Relaxed structures: BaSnO3/BaHf0.5Ti0.5O3 on BaHf0.5Ti0.5O3(001)

Each layer is strained to the substrate's lattice, and an alloy is one ordered cell. In a superlattice, the layers' middles were held while the interfaces relaxed.

Bulk BaSnO3, strained in its (001) plane, started from a⁻a⁻c⁻ tilts (BaSnO3), relaxed in r2SCAN:
{"group": "C2/c", "cell": {"a": 10.131, "b": 5.778, "c": 5.778, "beta": 124.77}, "sites": [["Ba", "4e", 0, 0.25, 0.75], ["O", "4e", 0, 0.2502, 0.25], ["O", "8f", 0.2499, 0.0003, 0.2496], ["Sn", "4d", 0.25, 0.25, 0.5]]}

A superlattice of the two layers (24 Ba, 6 Hf, 72 O, 13 Sn and 5 Ti atoms), relaxed in r2SCAN:
120
Lattice="5.778 0 0 0 5.778 0 0.0009 0 49.4832" pbc="T T T"
O 2.892 2.889 2.044
O 0.003 0 2.099
Ba 2.889 0 2.068
Ba 0.001 2.889 2.068
Ti 0.001 0 4.084
O 1.408 1.407 4.095
O 4.372 1.407 4.095
Hf 2.89 2.889 4.103
O 1.408 4.37 4.095
O 4.372 4.371 4.095
O 0 0 6.075
Ba 2.89 0 6.131
Ba 0.001 2.889 6.131
O 2.89 2.889 6.185
Hf 0 0 8.16
O 1.481 1.481 8.159
O 4.298 1.481 8.16
Ti 2.889 2.889 8.16
O 1.481 4.297 8.159
O 4.297 4.297 8.16
O 2.889 2.889 10.147
Ba 2.889 0 10.2
Ba 0 2.889 10.2
O 0.001 0 10.252
Ti 0 0 12.239
O 1.409 1.408 12.24
O 4.37 1.408 12.239
Hf 2.889 2.889 12.239
O 1.409 4.37 12.24
O 4.37 4.37 12.239
O 0 0 14.227
Ba 2.89 0 14.279
Ba 0.001 2.889 14.279
O 2.89 2.889 14.332
Hf 0.001 0 16.322
O 1.481 1.481 16.318
O 4.298 1.481 16.319
Ti 2.89 2.889 16.316
O 1.481 4.297 16.318
O 4.298 4.297 16.319
O 2.889 2.889 18.304
O 0.001 0 18.416
Ba 2.89 0 18.36
Ba 0.001 2.889 18.36
Ti 0.001 0 20.41
O 1.408 1.407 20.397
O 4.371 1.407 20.397
Hf 2.89 2.889 20.388
O 1.408 4.371 20.398
O 4.371 4.371 20.397
O 0.001 0 22.405
Ba 2.89 0 22.441
Ba 0.001 2.889 22.441
O 2.89 2.889 22.46
Sn 0.001 0 24.507
O 1.444 1.443 24.514
O 4.336 1.443 24.515
Sn 2.89 2.889 24.527
O 1.444 4.335 24.514
O 4.336 4.335 24.515
O 0.001 0 26.596
Ba 2.89 0 26.598
Ba 0.001 2.889 26.598
O 2.889 2.889 26.6
Sn 0.001 0 28.676
O 1.446 1.445 28.679
O 4.334 1.445 28.678
Sn 2.89 2.889 28.682
O 1.446 4.333 28.679
O 4.334 4.333 28.678
O 0 0 30.759
Ba 2.89 0 30.759
Ba 0.001 2.889 30.76
O 2.891 2.889 30.761
Sn 0.001 0 32.841
O 1.445 1.444 32.84
O 4.334 1.445 32.842
Sn 2.89 2.889 32.841
O 1.445 4.333 32.84
O 4.334 4.334 32.842
O 0.002 0 34.921
Ba 2.89 0 34.921
Ba 0.001 2.889 34.921
O 2.889 2.889 34.921
Sn 0.001 0 37.001
O 1.445 1.444 37.002
O 4.334 1.445 37
Sn 2.89 2.889 37.001
O 1.445 4.333 37.002
O 4.334 4.334 37
Ba 2.89 0 39.082
O 5.778 0 39.082
Ba 0.001 2.889 39.082
O 2.891 2.889 39.082
Sn 0.002 0 41.153
O 1.446 1.445 41.153
O 4.335 1.444 41.154
Sn 2.891 2.889 41.153
O 1.446 4.333 41.153
O 4.335 4.334 41.154
O 0.003 0 43.226
Ba 2.891 0 43.224
Ba 0.002 2.889 43.224
O 2.89 2.889 43.224
Sn 0.003 0 45.299
O 1.448 1.445 45.301
O 4.336 1.445 45.3
Sn 2.892 2.889 45.296
O 1.448 4.333 45.301
O 4.336 4.333 45.3
O 0.003 0 47.369
Ba 2.89 0 47.361
Ba 0.002 2.889 47.361
O 2.895 2.889 47.365
Sn 2.893 2.889 49.449
Hf 0.002 0 49.466
O 1.455 1.448 49.458
O 4.335 1.45 49.459
O 1.455 4.33 49.458
O 4.335 4.328 49.459
